Relaxed structures: P63mc BeO(0001)A on R-3 CaSnO3(0001)

4 cells of BeO(0001)A on 1 of CaSnO3(0001), with [1-210] along [1-210]; the film is strained by +2.4% and +2.4% in the plane and −0.7% along its normal. The learned potential PET-MAD placed the film on the substrate, for up to three pairs of terminations. DFT then relaxed up to 6 Å on each side of the interface, with the rest of the substrate held and the rest of the film rigid, and the same atoms of each slab alone.

The strained slab of P63mc BeO(0001)A alone (36 Be and 36 O atoms), relaxed in r2SCAN+rVV10:
72
Lattice="5.5036 0 0 -2.7518 4.7662 0 0 0 32" pbc="T T F"
Be 2.747 0.059 6.963
Be 1.414 2.367 6.964
Be 4.079 2.367 6.963
O 1.445 0.846 7.139
O 4.048 0.846 7.139
O 2.746 3.101 7.139
O -0.005 3.186 7.107
Be 1.335 0.782 8.728
Be 4.158 0.782 8.728
Be 2.747 3.227 8.728
Be -0.005 3.186 8.837
O -0.005 0.008 9.306
O -1.37 2.398 9.295
O 1.359 2.398 9.295
O -0.005 4.761 9.295
Be -0.005 0.008 10.934
Be 2.747 0.008 10.934
Be -1.381 2.392 10.934
Be 1.371 2.392 10.934
O 1.371 0.803 11.451
O 4.123 0.803 11.451
O -0.005 3.186 11.451
O 2.747 3.186 11.451
Be 1.37 0.803 13.102
Be 4.122 0.803 13.102
Be -0.005 3.186 13.102
Be 2.746 3.186 13.102
O -0.005 0.009 13.62
O 2.747 0.009 13.62
O -1.381 2.392 13.62
O 1.371 2.392 13.62
Be -0.005 0.008 15.27
Be 2.747 0.008 15.27
Be -1.381 2.392 15.27
Be 1.371 2.392 15.27
O 1.371 0.803 15.787
O 4.123 0.803 15.787
O -0.005 3.186 15.787
O 2.747 3.186 15.787
Be 1.37 0.803 17.438
Be 4.122 0.803 17.438
Be -0.005 3.186 17.438
Be 2.746 3.186 17.438
O -0.005 0.009 17.956
O 2.747 0.009 17.956
O -1.381 2.392 17.956
O 1.371 2.392 17.956
Be -0.005 0.008 19.606
Be 2.747 0.008 19.606
Be -1.381 2.392 19.606
Be 1.371 2.392 19.606
O 1.371 0.803 20.124
O 4.123 0.803 20.124
O -0.005 3.186 20.124
O 2.747 3.186 20.124
Be -0.003 3.188 21.74
Be 1.37 0.8 21.772
Be 4.125 0.806 21.776
Be 2.749 3.192 21.775
O 2.748 0.01 22.256
O -1.379 2.396 22.254
O 1.373 2.389 22.259
O -0.004 0.013 22.387
Be -1.278 2.452 23.866
Be 1.272 2.451 23.872
Be -0.007 4.661 23.87
Be -0.004 0.012 24.113
O -0.004 3.189 24.345
O 1.468 0.865 24.502
O 4.029 0.858 24.509
O 2.747 3.083 24.5
Be 2.75 1.607 25.038
